Relaxed point defects in GeS2 (P21/c)

Each is one defect in a periodic cell, named by the atoms that it adds and removes. Nearby atoms may have rearranged, and its site needn't be the most stable one. Unless it was free, the lattice is the bulk crystal's, which may come from another functional.

Mo in place of one Ge atom (Ge31MoS64, charge +2), relaxed in HSE06:
96
Lattice="6.5523 0 11.4484 6.886 0 -11.4385 0 16.1224 0" pbc="T T T"
S 7.36 5.35 -10.281
S 7.965 10.955 -9.05
Ge 5.7 4.954 -8.856
Ge 5.786 10.537 -8.916
Ge 7.988 13.053 -8.33
Ge 7.908 2.479 -8.236
S 5.72 2.863 -8.139
S 9.037 4.154 -7.269
S 8.338 0.605 -7.123
S 5.646 6.305 -7.1
S 5.028 9.881 -6.924
S 6.303 13.417 -6.925
S 3.985 2.677 -4.601
S 10.711 2.74 -4.592
S 7.315 2.796 -4.585
S 8.672 6.344 -4.39
S 7.844 9.689 -4.312
S 5.338 15.54 -4.297
S 4.659 11.978 -4.156
S 11.236 8.458 -3.583
Ge 2.29 8.108 -3.398
S 4.488 8.486 -3.427
Mo 9.048 8.137 -3.265
Ge 2.296 2.431 -3.167
Ge 9.005 2.41 -3.231
Ge 5.618 3.059 -3.183
S 7.94 13.228 -3.24
Ge 5.718 13.674 -3.169
Ge 11.331 10.535 -2.627
S 5.621 5.223 -2.508
Ge 4.493 10.505 -2.522
Ge 7.818 11.168 -2.55
Ge 11.168 0.033 -2.336
Ge 4.512 0.052 -2.318
S 8.969 0.407 -2.302
Ge 7.77 5.504 -2.301
S 2.327 0.418 -2.233
S 9.061 3.916 -1.554
S 2.333 3.976 -1.588
S 12.222 1.743 -1.367
S 5.611 1.779 -1.394
S 1.481 7.48 -1.424
S 9.492 10.29 -1.356
S 8.279 7.415 -1.258
S 4.963 14.314 -1.185
S 11.585 14.274 -1.228
S 6.223 10.687 -1.128
S 2.81 10.82 -1.125
S 8.499 1.825 1.214
S 1.822 1.86 1.222
S 3.887 5.386 1.153
S 7.197 5.361 1.207
S 10.594 5.355 1.179
S 11.934 8.646 1.425
S 5.207 8.668 1.43
S 1.157 14.412 1.368
S 7.857 14.368 1.401
S 11.145 12.147 1.556
S 4.475 12.179 1.578
S 4.443 15.725 2.247
S 11.139 15.703 2.222
Ge 2.254 16.107 2.329
Ge 8.953 16.082 2.332
Ge 2.17 5.638 2.536
S 7.796 10.928 2.489
Ge 5.503 4.957 2.601
Ge 8.903 5.623 2.592
Ge 5.613 10.541 2.566
Ge 11.149 13.688 3.146
Ge 7.721 2.464 3.2
Ge 7.819 13.039 3.168
Ge 4.45 13.711 3.171
S 5.533 2.86 3.296
Ge 4.374 8.018 3.389
Ge 11.121 8.02 3.403
S 2.181 7.661 3.452
S 8.929 7.659 3.475
S 8.856 4.112 4.19
S 8.154 0.59 4.314
S 5.457 6.317 4.348
S 4.795 9.874 4.532
S 6.136 13.434 4.568
S 9.472 13.447 4.579
S 2.731 13.455 4.554
S 7.137 2.671 6.91
S 8.422 6.257 6.912
S 7.799 9.844 7.099
S 5.098 15.544 7.117
S 4.348 12.025 7.238
S 7.702 13.276 8.145
Ge 5.527 13.684 8.236
Ge 5.464 3.074 8.309
Ge 7.68 5.587 8.904
Ge 7.754 11.184 8.852
S 5.501 5.165 9.045
S 6.057 10.725 10.255

Mo in place of one Ge atom (Ge31MoS64, charge +1, atomic moments summing to 0.9 μB), loosely relaxed in HSE06:
96
Lattice="6.5523 0 11.4484 6.886 0 -11.4385 0 16.1224 0" pbc="T T T"
S 7.35 5.338 -10.281
S 7.955 10.944 -9.048
Ge 5.687 4.947 -8.858
Ge 5.774 10.529 -8.928
Ge 7.987 13.041 -8.329
Ge 7.902 2.477 -8.232
S 5.712 2.853 -8.147
S 9.009 4.154 -7.256
S 8.329 0.599 -7.12
S 5.637 6.309 -7.113
S 5.004 9.881 -6.94
S 6.305 13.407 -6.922
S 3.965 2.662 -4.58
S 7.296 2.717 -4.578
S 10.69 2.702 -4.577
S 8.791 6.394 -4.317
S 7.774 9.7 -4.321
S 5.298 15.539 -4.305
S 4.627 11.99 -4.154
S 11.339 8.434 -3.503
Ge 2.3 8.116 -3.361
S 4.496 8.481 -3.396
S 7.931 13.281 -3.263
Ge 2.27 2.438 -3.159
Ge 8.984 2.398 -3.198
Ge 5.613 3.073 -3.175
Mo 9.093 8.265 -3.166
Ge 5.712 13.676 -3.179
Ge 11.404 10.501 -2.674
Ge 7.831 11.186 -2.641
S 5.639 5.211 -2.536
Ge 4.529 10.513 -2.515
Ge 7.819 5.527 -2.434
Ge 4.487 0.048 -2.321
Ge 11.185 0.021 -2.344
S 8.992 0.377 -2.298
S 2.303 0.424 -2.229
S 2.273 3.969 -1.569
S 8.985 3.878 -1.541
S 12.235 1.734 -1.376
S 5.58 1.766 -1.397
S 1.464 7.48 -1.399
S 9.523 10.354 -1.423
S 8.235 7.38 -1.268
S 4.948 14.309 -1.194
S 11.625 14.265 -1.238
S 2.84 10.817 -1.116
S 6.257 10.775 -1.146
S 8.486 1.827 1.231
S 1.814 1.857 1.222
S 7.181 5.324 1.214
S 10.582 5.347 1.177
S 3.883 5.357 1.168
S 11.921 8.645 1.406
S 5.214 8.659 1.418
S 1.159 14.406 1.372
S 7.87 14.368 1.399
S 11.146 12.152 1.547
S 4.479 12.179 1.566
S 4.432 15.715 2.248
S 11.131 15.7 2.237
Ge 2.247 16.107 2.332
Ge 8.946 16.086 2.345
Ge 2.16 5.626 2.539
S 7.798 10.917 2.475
Ge 5.5 4.94 2.621
Ge 8.888 5.604 2.589
Ge 5.612 10.533 2.553
Ge 11.153 13.679 3.148
Ge 7.716 2.46 3.224
Ge 7.82 13.026 3.155
Ge 4.452 13.699 3.167
S 5.528 2.848 3.339
S 2.181 7.66 3.424
Ge 4.371 8.022 3.38
Ge 11.108 8.017 3.386
S 8.92 7.642 3.466
S 8.865 4.105 4.203
S 8.149 0.581 4.332
S 5.437 6.318 4.351
S 4.797 9.88 4.521
S 2.734 13.443 4.55
S 6.144 13.43 4.559
S 9.469 13.432 4.57
S 7.119 2.688 6.909
S 8.424 6.271 6.937
S 7.827 9.858 7.128
S 5.126 15.548 7.109
S 4.413 12.031 7.215
S 7.749 13.299 8.137
Ge 5.565 13.681 8.22
Ge 5.44 3.078 8.308
Ge 7.649 5.597 8.915
Ge 7.787 11.214 8.872
S 5.468 5.175 9.023
S 6.077 10.834 10.264

Mo in place of one Ge atom (Ge31MoS64, atomic moments summing to 1.8 μB), loosely relaxed in HSE06:
96
Lattice="6.5523 0 11.4484 6.886 0 -11.4385 0 16.1224 0" pbc="T T T"
S 7.341 5.326 -10.281
S 7.949 10.931 -9.026
Ge 5.669 4.941 -8.866
Ge 5.764 10.521 -8.929
Ge 7.986 13.027 -8.31
Ge 7.888 2.478 -8.222
S 5.695 2.843 -8.158
S 8.977 4.158 -7.239
S 8.31 0.596 -7.108
S 5.627 6.309 -7.127
S 4.969 9.872 -6.953
S 6.301 13.404 -6.911
S 7.266 2.635 -4.573
S 3.954 2.676 -4.575
S 10.678 2.681 -4.584
S 8.721 6.368 -4.364
S 7.809 9.711 -4.341
S 5.251 15.53 -4.319
S 4.617 11.987 -4.144
S 11.378 8.445 -3.551
S 4.528 8.471 -3.362
Ge 2.333 8.123 -3.341
S 7.919 13.334 -3.254
Ge 8.971 2.411 -3.191
Ge 2.249 2.46 -3.174
Ge 5.61 3.094 -3.163
Ge 5.707 13.679 -3.179
Mo 9.126 8.307 -3.072
Ge 11.447 10.462 -2.681
Ge 7.859 11.194 -2.719
S 5.643 5.195 -2.493
Ge 7.85 5.577 -2.513
Ge 4.576 10.512 -2.497
Ge 4.449 0.05 -2.337
Ge 11.208 0.039 -2.348
S 2.265 0.441 -2.25
S 9.019 0.38 -2.291
S 8.937 3.873 -1.55
S 2.222 3.971 -1.567
S 9.543 10.383 -1.452
S 5.538 1.754 -1.4
S 12.266 1.76 -1.398
S 1.462 7.481 -1.393
S 8.211 7.329 -1.208
S 6.306 10.821 -1.162
S 4.907 14.314 -1.204
S 11.667 14.298 -1.224
S 2.88 10.808 -1.1
S 1.809 1.846 1.237
S 8.482 1.822 1.237
S 3.87 5.317 1.174
S 7.158 5.289 1.206
S 10.577 5.337 1.156
S 5.224 8.647 1.411
S 11.92 8.645 1.392
S 1.161 14.393 1.392
S 7.87 14.369 1.402
S 11.16 12.161 1.546
S 4.49 12.179 1.566
S 4.425 15.706 2.279
S 11.132 15.702 2.251
Ge 2.24 16.1 2.352
Ge 8.945 16.084 2.352
Ge 2.151 5.615 2.543
Ge 5.617 10.52 2.544
S 7.803 10.914 2.464
Ge 5.492 4.925 2.628
Ge 8.874 5.595 2.557
Ge 7.715 2.458 3.23
Ge 7.819 13.019 3.151
Ge 4.45 13.681 3.182
Ge 11.154 13.677 3.154
S 5.526 2.835 3.36
S 8.903 7.636 3.43
S 2.178 7.66 3.4
Ge 4.369 8.014 3.373
Ge 11.092 8.007 3.365
S 8.866 4.111 4.19
S 8.152 0.578 4.34
S 5.428 6.309 4.351
S 4.804 9.872 4.512
S 2.735 13.42 4.568
S 6.151 13.42 4.564
S 9.466 13.423 4.57
S 7.109 2.723 6.884
S 8.442 6.286 6.944
S 5.165 15.549 7.117
S 7.881 9.877 7.15
S 4.463 12.043 7.237
S 7.793 13.314 8.165
Ge 5.602 13.684 8.241
Ge 5.424 3.107 8.284
Ge 7.625 5.613 8.906
Ge 7.823 11.226 8.899
S 5.439 5.212 8.974
S 6.106 10.869 10.276

Mo in place of one Ge atom (Ge31MoS64, charge -1, atomic moments summing to 1 μB), loosely relaxed in HSE06:
96
Lattice="6.5523 0 11.4484 6.886 0 -11.4385 0 16.1224 0" pbc="T T T"
S 7.344 5.328 -10.247
S 7.929 10.95 -9.034
Ge 5.656 4.933 -8.855
Ge 5.751 10.511 -8.938
Ge 7.949 13.04 -8.304
Ge 7.879 2.474 -8.196
S 5.684 2.833 -8.151
S 8.942 4.152 -7.189
S 8.29 0.582 -7.098
S 5.607 6.286 -7.103
S 4.97 9.862 -6.956
S 6.236 13.426 -6.946
S 3.919 2.686 -4.574
S 7.28 2.495 -4.549
S 10.679 2.659 -4.531
S 4.918 15.588 -4.41
S 8.868 6.265 -4.344
S 8.08 9.711 -4.281
S 4.456 12.008 -4.203
S 7.732 13.57 -3.635
Ge 2.44 8.151 -3.333
S 4.635 8.492 -3.347
Ge 5.582 13.737 -3.343
Ge 5.617 3.064 -3.19
Ge 8.973 2.374 -3.132
Ge 2.238 2.48 -3.145
Mo 9.249 8.298 -3.019
Ge 8.138 11.448 -2.78
S 5.656 5.176 -2.6
Ge 7.878 5.57 -2.552
Ge 11.514 10.338 -2.622
Ge 4.688 10.575 -2.537
Ge 4.352 0.062 -2.352
Ge 11.251 0.041 -2.282
S 9.066 0.37 -2.172
S 2.184 0.5 -2.148
S 2.23 4.006 -1.555
S 8.862 3.829 -1.507
S 5.51 1.734 -1.421
S 12.322 1.78 -1.363
S 1.538 7.509 -1.393
S 9.652 10.084 -1.419
S 6.419 11.002 -1.279
S 4.875 14.312 -1.298
S 8.166 7.287 -1.215
S 2.977 10.797 -1.12
S 11.73 14.316 -1.143
S 10.578 5.316 1.146
S 8.422 1.821 1.24
S 3.852 5.305 1.22
S 7.137 5.284 1.215
S 1.815 1.856 1.265
S 5.163 8.646 1.408
S 11.948 8.616 1.405
S 1.149 14.399 1.387
S 7.76 14.38 1.391
S 11.116 12.115 1.508
S 4.457 12.207 1.548
S 11.066 15.68 2.178
S 4.415 15.711 2.31
Ge 8.88 16.067 2.333
S 7.758 10.92 2.419
Ge 2.229 16.095 2.364
Ge 8.872 5.595 2.54
Ge 5.571 10.531 2.511
Ge 2.141 5.613 2.599
Ge 5.49 4.945 2.662
Ge 7.761 13.012 3.132
Ge 11.106 13.655 3.091
Ge 7.701 2.462 3.247
Ge 4.41 13.674 3.194
S 5.519 2.863 3.42
S 8.905 7.638 3.407
Ge 4.352 8.027 3.393
Ge 11.1 7.993 3.37
S 2.164 7.652 3.464
S 8.867 4.117 4.182
S 8.145 0.574 4.34
S 5.445 6.343 4.375
S 4.785 9.903 4.497
S 9.427 13.423 4.525
S 2.697 13.409 4.582
S 6.11 13.386 4.573
S 7.109 2.742 6.898
S 8.517 6.31 6.958
S 7.948 9.874 7.148
S 5.15 15.505 7.179
S 4.404 12.013 7.365
S 4.63 8.382 7.827
S 7.79 13.301 8.157
Ge 5.435 3.119 8.311
Ge 5.596 13.636 8.311
Ge 7.658 5.654 8.905
Ge 7.903 11.218 8.908
S 5.469 5.238 8.961
S 6.206 10.834 10.288

Mo in place of one Ge atom (Ge31MoS64, charge -2), loosely relaxed in HSE06:
96
Lattice="6.5523 0 11.4484 6.886 0 -11.4385 0 16.1224 0" pbc="T T T"
S 7.352 5.336 -10.235
S 7.949 10.958 -8.992
Ge 5.657 4.934 -8.856
Ge 5.774 10.514 -8.93
Ge 7.952 13.051 -8.27
Ge 7.881 2.478 -8.185
S 5.684 2.833 -8.156
S 8.931 4.161 -7.169
S 8.284 0.582 -7.09
S 5.595 6.276 -7.096
S 4.971 9.868 -6.954
S 6.222 13.436 -6.937
S 3.849 2.635 -4.59
S 7.242 2.424 -4.547
S 10.634 2.655 -4.514
S 4.753 15.567 -4.44
S 8.975 6.25 -4.274
S 8.084 9.865 -4.255
S 4.416 11.964 -4.201
S 7.649 13.614 -3.793
Ge 5.554 13.727 -3.414
Ge 2.448 8.181 -3.309
S 4.643 8.478 -3.339
Ge 5.559 3.017 -3.217
Ge 8.931 2.344 -3.11
Ge 2.185 2.468 -3.137
Mo 9.201 8.343 -3.106
S 5.553 5.123 -2.655
Ge 7.79 5.563 -2.58
Ge 11.639 10.241 -2.578
Ge 8.373 11.603 -2.613
Ge 4.771 10.571 -2.519
Ge 4.276 0.021 -2.366
Ge 11.269 0.032 -2.278
S 9.078 0.328 -2.172
S 2.117 0.509 -2.102
S 2.185 4.014 -1.565
S 8.768 3.799 -1.501
S 5.459 1.688 -1.448
S 12.305 1.801 -1.358
S 1.524 7.512 -1.38
S 9.85 9.759 -1.374
S 8.013 7.339 -1.345
S 6.469 11.023 -1.261
S 4.848 14.278 -1.34
S 3.044 10.767 -1.109
S 11.781 14.33 -1.119
S 10.588 5.312 1.131
S 8.43 1.824 1.234
S 3.849 5.301 1.225
S 7.135 5.319 1.194
S 1.822 1.859 1.278
S 5.151 8.65 1.401
S 12.003 8.609 1.422
S 1.16 14.394 1.407
S 7.751 14.388 1.386
S 11.134 12.105 1.498
S 4.457 12.23 1.54
S 11.059 15.672 2.167
S 4.418 15.712 2.333
Ge 8.877 16.069 2.329
S 7.756 10.926 2.391
Ge 2.234 16.097 2.378
Ge 8.877 5.608 2.513
Ge 5.567 10.541 2.488
Ge 2.148 5.619 2.615
Ge 5.504 4.963 2.656
Ge 7.754 13.01 3.122
Ge 11.11 13.646 3.08
Ge 7.71 2.473 3.238
Ge 4.407 13.668 3.211
S 5.53 2.877 3.408
S 8.922 7.652 3.378
Ge 4.362 8.043 3.4
Ge 11.119 7.998 3.371
S 2.175 7.657 3.478
S 8.871 4.138 4.166
S 8.147 0.586 4.336
S 5.46 6.353 4.373
S 4.807 9.924 4.489
S 9.426 13.415 4.509
S 2.705 13.413 4.611
S 6.117 13.373 4.579
S 7.063 2.751 6.901
S 8.5 6.347 6.966
S 7.948 9.896 7.186
S 5.187 15.486 7.199
S 4.496 11.968 7.423
S 4.555 8.401 7.668
S 7.858 13.343 8.177
Ge 5.392 3.139 8.317
Ge 5.652 13.613 8.343
S 5.435 5.266 8.94
Ge 7.627 5.675 8.897
Ge 7.984 11.263 8.939
S 6.316 10.915 10.335

F in place of one S atom (FGe32S63, charge +1), loosely relaxed in r2SCAN+rVV10:
96
Lattice="6.5523 0 11.4484 6.886 0 -11.4385 0 16.1224 0" pbc="T T T"
S 7.465 4.966 -10.149
Ge 7.891 2.805 -8.889
Ge 5.844 10.484 -8.86
S 8.03 10.946 -8.946
Ge 5.591 4.858 -8.801
S 5.763 2.697 -8.253
Ge 7.981 13.023 -8.158
F 8.301 0.885 -7.887
S 9.181 3.861 -7.407
S 5.659 6.199 -7.056
S 5.075 9.825 -6.857
S 6.264 13.386 -6.8
S 9.576 13.495 -6.709
S 3.975 2.673 -4.612
S 7.286 2.693 -4.6
S 10.681 2.677 -4.584
S 8.635 6.216 -4.535
S 7.962 9.814 -4.322
S 5.295 15.524 -4.309
S 4.543 11.994 -4.126
S 11.272 8.465 -3.463
Ge 2.317 8.116 -3.392
Ge 9.072 8.091 -3.405
S 4.523 8.457 -3.43
Ge 2.266 2.444 -3.205
Ge 8.965 2.422 -3.183
Ge 5.617 3.099 -3.175
S 7.899 13.252 -3.247
Ge 5.703 13.649 -3.163
S 5.63 5.205 -2.461
Ge 7.828 5.588 -2.54
Ge 4.543 10.486 -2.503
Ge 11.273 10.483 -2.51
Ge 7.923 11.144 -2.538
Ge 4.48 0.047 -2.329
Ge 11.162 0.029 -2.288
S 2.271 0.407 -2.295
S 8.964 0.399 -2.243
S 8.96 3.929 -1.557
S 2.292 3.985 -1.606
S 5.561 1.772 -1.389
S 12.254 1.762 -1.361
S 1.483 7.477 -1.406
S 8.255 7.467 -1.413
S 4.903 14.314 -1.174
S 11.606 14.287 -1.152
S 2.841 10.74 -1.087
S 9.563 10.725 -1.102
S 6.243 10.763 -1.113
S 1.876 1.729 0.811
S 3.911 5.407 1.135
S 7.23 5.41 1.134
S 10.66 5.384 1.109
S 8.564 1.815 1.192
S 5.084 8.711 1.41
S 7.8 14.376 1.411
S 12.046 8.575 1.47
S 1.034 14.39 1.483
S 11.202 12.105 1.61
S 4.389 12.301 1.625
Ge 2.23 16.11 2.125
S 11.14 15.638 2.259
Ge 8.95 16.062 2.336
S 7.717 10.933 2.449
Ge 8.934 5.659 2.517
Ge 5.518 10.59 2.543
S 4.361 15.828 2.521
Ge 5.576 5.013 2.568
Ge 2.297 5.604 2.643
Ge 7.805 2.484 3.187
Ge 7.775 13.032 3.178
Ge 11.134 13.627 3.22
S 5.619 2.926 3.322
Ge 4.394 13.718 3.325
Ge 11.173 7.979 3.445
Ge 4.343 8.069 3.417
S 2.131 7.615 3.516
S 8.965 7.675 3.453
S 9.003 4.131 4.125
S 8.168 0.604 4.331
S 5.462 6.353 4.342
S 4.731 9.94 4.545
S 6.137 13.445 4.645
S 9.424 13.391 4.62
S 7.108 2.73 6.869
S 8.407 6.267 6.901
S 7.801 9.855 7.127
S 5.121 15.538 7.168
S 4.405 12.001 7.316
S 7.742 13.282 8.222
Ge 5.429 3.091 8.298
Ge 5.543 13.658 8.299
Ge 7.627 5.611 8.892
Ge 7.761 11.172 8.919
S 5.441 5.191 9.034
S 6.08 10.76 10.329

F in place of one S atom (FGe32S63, charge -1), loosely relaxed in r2SCAN+rVV10:
96
Lattice="6.5523 0 11.4484 6.886 0 -11.4385 0 16.1224 0" pbc="T T T"
S 7.396 5.369 -10.329
Ge 5.738 4.856 -8.929
S 8.048 10.895 -8.88
Ge 5.881 10.486 -8.846
Ge 8.02 2.349 -8.418
S 5.797 2.738 -8.285
Ge 8.099 13.077 -8.267
F 8.186 1.035 -7.25
S 9.073 4.027 -7.339
S 5.658 6.175 -7.133
S 5.047 9.781 -6.875
S 6.387 13.437 -6.845
S 3.922 2.789 -4.662
S 7.194 2.663 -4.566
S 10.603 2.684 -4.629
S 8.578 6.27 -4.506
S 7.954 9.867 -4.271
S 5.281 15.524 -4.306
S 4.607 11.953 -4.151
Ge 2.309 8.124 -3.377
S 4.517 8.456 -3.387
S 11.233 8.488 -3.38
Ge 2.171 2.501 -3.321
Ge 9.028 8.126 -3.35
Ge 8.915 2.428 -3.199
Ge 5.526 3.102 -3.156
S 7.88 13.306 -3.147
Ge 5.665 13.656 -3.14
S 2.108 0.416 -2.553
Ge 7.778 5.603 -2.52
Ge 4.54 10.497 -2.486
Ge 7.91 11.191 -2.48
Ge 4.304 0.036 -2.39
S 5.583 5.202 -2.414
Ge 11.257 10.518 -2.45
Ge 11.182 0.072 -2.318
S 8.974 0.411 -2.251
S 2.123 3.93 -1.625
S 8.926 3.934 -1.573
S 5.331 1.769 -1.387
S 12.265 1.824 -1.426
S 1.452 7.482 -1.409
S 8.198 7.474 -1.372
S 4.677 14.312 -1.21
S 11.648 14.352 -1.153
S 2.84 10.778 -1.075
S 6.226 10.774 -1.075
S 9.547 10.762 -1.041
Ge 2.97 15.817 0.959
S 1.923 1.819 1.084
S 7.227 5.348 1.099
S 10.65 5.302 1.079
S 3.916 5.386 1.086
S 8.553 1.758 1.168
S 1.21 14.267 1.344
S 12.029 8.613 1.434
S 5.163 8.716 1.414
S 7.902 14.293 1.434
S 11.218 12.106 1.642
S 4.529 12.308 1.659
S 11.198 15.67 2.266
Ge 8.997 16.027 2.333
Ge 5.554 4.968 2.524
Ge 2.212 5.566 2.513
Ge 8.945 5.594 2.476
S 7.812 10.885 2.523
Ge 5.596 10.581 2.586
S 4.43 15.844 2.799
Ge 7.746 2.428 3.145
S 5.554 2.855 3.213
Ge 7.86 12.993 3.238
Ge 11.234 13.653 3.228
S 8.967 7.619 3.399
Ge 11.179 7.946 3.391
Ge 4.382 8.022 3.393
Ge 4.483 13.755 3.379
S 2.196 7.579 3.481
S 8.903 4.092 4.101
S 8.169 0.573 4.312
S 5.535 6.313 4.295
S 4.785 9.874 4.559
S 9.524 13.425 4.644
S 2.781 13.269 4.724
S 6.221 13.317 4.713
S 7.018 2.844 6.755
S 8.406 6.284 6.902
S 7.791 9.862 7.145
S 5.119 15.546 7.139
S 4.388 12.014 7.358
Ge 5.36 3.146 8.225
S 7.745 13.287 8.213
Ge 5.548 13.685 8.296
S 5.364 5.257 8.932
Ge 7.57 5.625 8.876
Ge 7.755 11.186 8.933
S 6.084 10.798 10.361

F in place of one S atom (FGe32S63, charge -3), loosely relaxed in r2SCAN+rVV10:
96
Lattice="6.5523 0 11.4484 6.886 0 -11.4385 0 16.1224 0" pbc="T T T"
S 7.357 5.309 -10.345
S 7.992 10.955 -9.034
Ge 5.676 4.874 -8.942
Ge 5.805 10.521 -8.923
S 5.597 2.787 -8.307
Ge 8.017 13.062 -8.291
Ge 7.753 2.492 -7.634
S 9.091 4.282 -7.199
S 5.651 6.255 -7.174
S 8.366 0.448 -6.897
S 5.024 9.833 -6.94
S 6.332 13.39 -6.859
F 7.202 2.772 -5.874
S 10.64 2.465 -4.557
S 4.05 2.692 -4.626
S 8.513 6.309 -4.505
S 7.976 9.86 -4.275
S 4.637 12.027 -4.167
S 5.357 15.628 -4.25
Ge 8.554 2.068 -3.37
Ge 2.339 8.062 -3.369
S 4.541 8.482 -3.42
S 11.23 8.484 -3.42
Ge 2.315 2.453 -3.33
Ge 9.015 8.086 -3.324
Ge 5.894 3.045 -3.224
S 7.91 13.325 -3.193
Ge 5.707 13.738 -3.15
Ge 7.74 5.546 -2.473
Ge 4.565 10.526 -2.541
Ge 11.268 10.508 -2.506
Ge 7.94 11.214 -2.524
S 2.201 0.388 -2.446
S 5.564 5.245 -2.368
Ge 4.401 0.123 -2.265
Ge 11.22 0.059 -2.121
S 8.932 3.848 -1.761
S 9.121 0.331 -1.693
S 2.222 3.901 -1.621
S 12.473 1.773 -1.402
S 1.473 7.434 -1.415
S 5.317 1.813 -1.251
S 8.267 7.459 -1.334
S 4.798 14.291 -1.2
S 2.851 10.791 -1.143
S 6.25 10.805 -1.122
S 9.58 10.801 -1.079
S 11.905 14.272 -1.095
S 3.892 5.353 1.049
S 7.196 5.298 1.081
S 10.597 5.333 1.062
S 8.54 1.884 1.196
S 5.257 8.68 1.347
S 11.973 8.651 1.367
S 7.908 14.373 1.362
S 1.194 14.461 1.448
S 1.749 1.977 1.556
S 4.513 12.231 1.559
S 11.184 12.175 1.585
Ge 8.98 0.005 2.29
S 4.438 15.748 2.338
S 11.186 15.717 2.258
Ge 2.231 0.087 2.484
Ge 5.512 4.943 2.5
Ge 2.181 5.56 2.472
Ge 8.895 5.589 2.47
Ge 5.63 10.546 2.512
S 7.829 10.946 2.467
Ge 7.73 2.485 3.202
Ge 7.837 13.067 3.155
Ge 4.459 13.719 3.212
Ge 11.189 13.699 3.199
S 5.528 2.86 3.269
S 2.188 7.668 3.278
Ge 4.375 8.017 3.306
Ge 11.138 7.974 3.341
S 8.932 7.645 3.357
S 8.847 4.171 4.164
S 8.166 0.588 4.298
S 5.488 6.325 4.257
S 4.8 9.875 4.478
S 2.774 13.344 4.615
S 6.172 13.427 4.595
S 9.48 13.447 4.604
S 7.113 2.801 6.807
S 8.45 6.235 6.912
S 7.819 9.79 7.108
S 5.003 15.552 7.219
S 4.415 12.023 7.33
S 7.774 13.242 8.053
Ge 5.359 3.045 8.21
Ge 5.583 13.704 8.283
Ge 7.773 11.173 8.844
S 5.399 5.191 8.927
Ge 7.596 5.529 8.887
S 6.116 10.781 10.291

F in place of one S atom (FGe32S63, charge -2, atomic moments summing to 0.7 μB), loosely relaxed in r2SCAN+rVV10:
96
Lattice="6.5523 0 11.4484 6.886 0 -11.4385 0 16.1224 0" pbc="T T T"
S 7.348 5.282 -10.328
S 7.994 10.954 -9.04
Ge 5.682 4.88 -8.894
Ge 5.808 10.522 -8.929
Ge 8.013 13.056 -8.292
S 5.588 2.802 -8.219
Ge 7.747 2.496 -7.606
S 9.068 4.29 -7.185
S 5.654 6.274 -7.139
S 8.357 0.453 -6.866
S 5.017 9.852 -6.945
S 6.334 13.377 -6.849
F 7.243 2.732 -5.804
S 4.109 2.631 -4.65
S 10.575 2.573 -4.591
S 8.654 6.3 -4.519
S 8.006 9.861 -4.3
S 5.332 15.581 -4.255
S 4.621 11.992 -4.171
Ge 2.328 8.088 -3.388
S 4.535 8.462 -3.419
S 11.274 8.497 -3.383
Ge 2.344 2.444 -3.333
Ge 8.646 2.374 -3.261
Ge 9.067 8.116 -3.345
Ge 5.948 2.867 -3.236
S 7.903 13.309 -3.195
Ge 5.699 13.689 -3.156
S 5.723 5.075 -2.584
Ge 7.869 5.568 -2.513
Ge 4.561 10.504 -2.533
Ge 11.274 10.526 -2.483
Ge 7.936 11.196 -2.529
S 2.209 0.406 -2.4
Ge 4.397 0.058 -2.272
Ge 11.122 0.084 -2.283
S 8.95 0.404 -2.072
S 2.261 3.915 -1.653
S 9.093 3.954 -1.632
S 12.336 1.767 -1.435
S 1.472 7.44 -1.434
S 8.236 7.483 -1.373
S 5.38 1.751 -1.278
S 4.782 14.246 -1.202
S 11.682 14.327 -1.166
S 2.848 10.785 -1.139
S 6.252 10.778 -1.126
S 9.568 10.795 -1.074
S 3.888 5.339 1.064
S 7.199 5.306 1.102
S 10.608 5.333 1.101
S 8.538 1.859 1.224
S 11.967 8.645 1.374
S 5.245 8.672 1.362
S 7.885 14.383 1.401
S 1.173 14.471 1.459
S 1.721 1.965 1.575
S 4.515 12.225 1.569
S 11.195 12.19 1.583
S 11.177 15.718 2.292
Ge 8.976 16.112 2.344
S 4.43 15.748 2.351
Ge 2.22 0.079 2.507
Ge 5.509 4.944 2.518
Ge 2.172 5.562 2.48
Ge 8.899 5.599 2.492
Ge 5.628 10.539 2.523
S 7.829 10.931 2.48
Ge 7.72 2.48 3.219
Ge 7.834 13.045 3.174
Ge 4.457 13.715 3.22
Ge 11.191 13.691 3.214
S 5.521 2.853 3.275
S 2.182 7.663 3.292
Ge 4.368 8.016 3.323
S 8.93 7.649 3.383
Ge 11.139 7.983 3.354
S 8.844 4.163 4.174
S 8.147 0.592 4.335
S 5.482 6.32 4.273
S 4.797 9.873 4.492
S 2.765 13.352 4.615
S 6.167 13.414 4.606
S 9.478 13.44 4.617
S 7.115 2.751 6.798
S 8.469 6.256 6.883
S 7.81 9.826 7.112
S 5.015 15.545 7.13
S 4.402 12.011 7.318
S 7.734 13.284 8.119
Ge 5.364 3.069 8.189
Ge 5.529 13.707 8.264
S 5.437 5.195 8.905
Ge 7.633 5.545 8.854
Ge 7.764 11.192 8.863
S 6.108 10.829 10.318
